Relaxed surfaces of GeIr2O6 (P42/mnm)

Miller indices refer to the conventional cell with roughly a = 4.5 Å, c = 9.2 Å. A slab's termination, or an adsorbate's site, needn't be the most stable one. Unless it was free, the lattice is the bulk crystal's, which may come from another functional.

A (110) slab (6 Ge, 12 Ir and 36 O atoms), relaxed in RPBE:
54
Lattice="6.4389 0 0 0 9.3757 0 0 0 23.2925" pbc="T T F"
O 0 0 7.241
O 0 3.132 7.178
O 0 6.244 7.178
Ge 0 4.688 8.229
O 2.003 1.517 8.314
O 4.435 1.517 8.314
O 2.01 4.688 8.316
O 4.429 4.688 8.316
O 2.003 7.859 8.314
O 4.435 7.859 8.314
Ir 0 1.578 8.404
Ir 0 7.798 8.404
Ir 3.219 3.097 8.463
Ir 3.219 6.279 8.463
Ge 3.219 0 8.567
O 0 0 9.695
O 0 3.15 9.666
O 0 6.225 9.666
O 3.219 0 10.391
O 3.219 3.175 10.418
O 3.219 6.201 10.418
Ge 0 0 11.646
O 1.23 1.53 11.646
O 5.209 1.53 11.646
Ir 3.219 1.587 11.646
Ir 0 3.103 11.646
O 1.278 4.688 11.646
Ge 3.219 4.688 11.646
O 5.161 4.688 11.646
Ir 0 6.273 11.646
O 1.23 7.846 11.646
Ir 3.219 7.789 11.646
O 5.209 7.846 11.646
O 3.219 0 12.901
O 3.219 3.175 12.875
O 3.219 6.201 12.875
O 0 0 13.598
O 0 3.15 13.627
O 0 6.225 13.627
Ge 3.219 0 14.726
Ir 3.219 3.097 14.829
Ir 3.219 6.279 14.829
Ir 0 1.578 14.888
Ir 0 7.798 14.888
O 2.003 1.517 14.978
O 4.435 1.517 14.978
O 2.01 4.688 14.976
O 4.429 4.688 14.976
O 2.003 7.859 14.978
O 4.435 7.859 14.978
Ge 0 4.688 15.064
O 0 0 16.051
O 0 3.132 16.115
O 0 6.244 16.115

A (110) slab with O added as an adsorbate (6 Ge, 12 Ir and 37 O atoms), relaxed in RPBE with the first 33 atoms held:
55
Lattice="6.4389 0 0 0 9.3757 0 0 0 23.2925" pbc="T T F"
O 0 3.132 5.928
O 0 6.244 5.928
O 0 0 5.991
Ge 0 4.688 6.979
O 2.003 1.517 7.064
O 4.435 1.517 7.064
O 2.01 4.688 7.066
O 4.429 4.688 7.066
O 2.003 7.859 7.064
O 4.435 7.859 7.064
Ir 0 1.578 7.154
Ir 3.219 3.097 7.213
Ir 3.219 6.279 7.213
Ir 0 7.798 7.154
Ge 3.219 0 7.317
O 0 0 8.445
O 0 3.15 8.416
O 0 6.225 8.416
O 3.219 0 9.141
O 3.219 3.175 9.168
O 3.219 6.201 9.168
Ge 0 0 10.396
O 1.23 1.53 10.396
O 5.209 1.53 10.396
Ir 3.219 1.587 10.396
Ir 0 3.103 10.396
O 1.278 4.688 10.396
Ge 3.219 4.688 10.396
O 5.161 4.688 10.396
Ir 0 6.273 10.396
O 1.23 7.846 10.396
Ir 3.219 7.789 10.396
O 5.209 7.846 10.396
O 3.219 3.18 11.641
O 3.219 6.211 11.618
O 3.219 9.372 11.641
O 0 0.021 12.342
O 0 3.168 12.363
O 0 6.245 12.385
Ge 3.219 0.054 13.461
Ir 0 1.62 13.616
O 2.01 4.722 13.638
O 4.429 4.722 13.638
Ir 3.219 6.335 13.563
Ir 0 7.834 13.641
O 2.011 1.564 13.654
O 4.428 1.564 13.654
Ir 3.219 3.165 13.788
Ge 0 4.734 13.82
O 2.008 7.904 13.752
O 4.431 7.904 13.752
O 0 0.053 14.785
O 0 3.188 14.839
O 0 6.282 14.868
O 3.219 3.148 15.546

A (110) slab with Cl added as an adsorbate (1 Cl, 6 Ge, 12 Ir and 36 O atoms), relaxed in RPBE with the first 33 atoms held:
55
Lattice="6.4389 0 0 0 9.3757 0 0 0 23.2925" pbc="T T F"
O 0 3.132 5.928
O 0 6.244 5.928
O 0 0 5.991
Ge 0 4.688 6.979
O 2.003 1.517 7.064
O 4.435 1.517 7.064
O 2.01 4.688 7.066
O 4.429 4.688 7.066
O 2.003 7.859 7.064
O 4.435 7.859 7.064
Ir 0 1.578 7.154
Ir 3.219 3.097 7.213
Ir 3.219 6.279 7.213
Ir 0 7.798 7.154
Ge 3.219 0 7.317
O 0 0 8.445
O 0 3.15 8.416
O 0 6.225 8.416
O 3.219 0 9.141
O 3.219 3.175 9.168
O 3.219 6.201 9.168
Ge 0 0 10.396
O 1.23 1.53 10.396
O 5.209 1.53 10.396
Ir 3.219 1.587 10.396
Ir 0 3.103 10.396
O 1.278 4.688 10.396
Ge 3.219 4.688 10.396
O 5.161 4.688 10.396
Ir 0 6.273 10.396
O 1.23 7.846 10.396
Ir 3.219 7.789 10.396
O 5.209 7.846 10.396
O 3.219 0.005 11.643
O 3.219 3.163 11.621
O 3.219 6.195 11.628
O 0 9.363 12.344
O 0 3.138 12.38
O 0 6.214 12.364
Ge 3.22 9.333 13.471
Ir 0 1.556 13.638
Ir 3.219 3.064 13.563
Ir 0 7.771 13.62
O 2.005 1.49 13.733
O 4.434 1.49 13.733
O 2.004 4.65 13.668
O 4.435 4.65 13.668
Ir 3.219 6.233 13.713
O 2.003 7.831 13.654
O 4.436 7.831 13.655
Ge 0 4.655 13.82
O 0 6.217 14.835
O 0 9.342 14.787
O 0 3.099 14.867
Cl 3.219 6.252 15.988
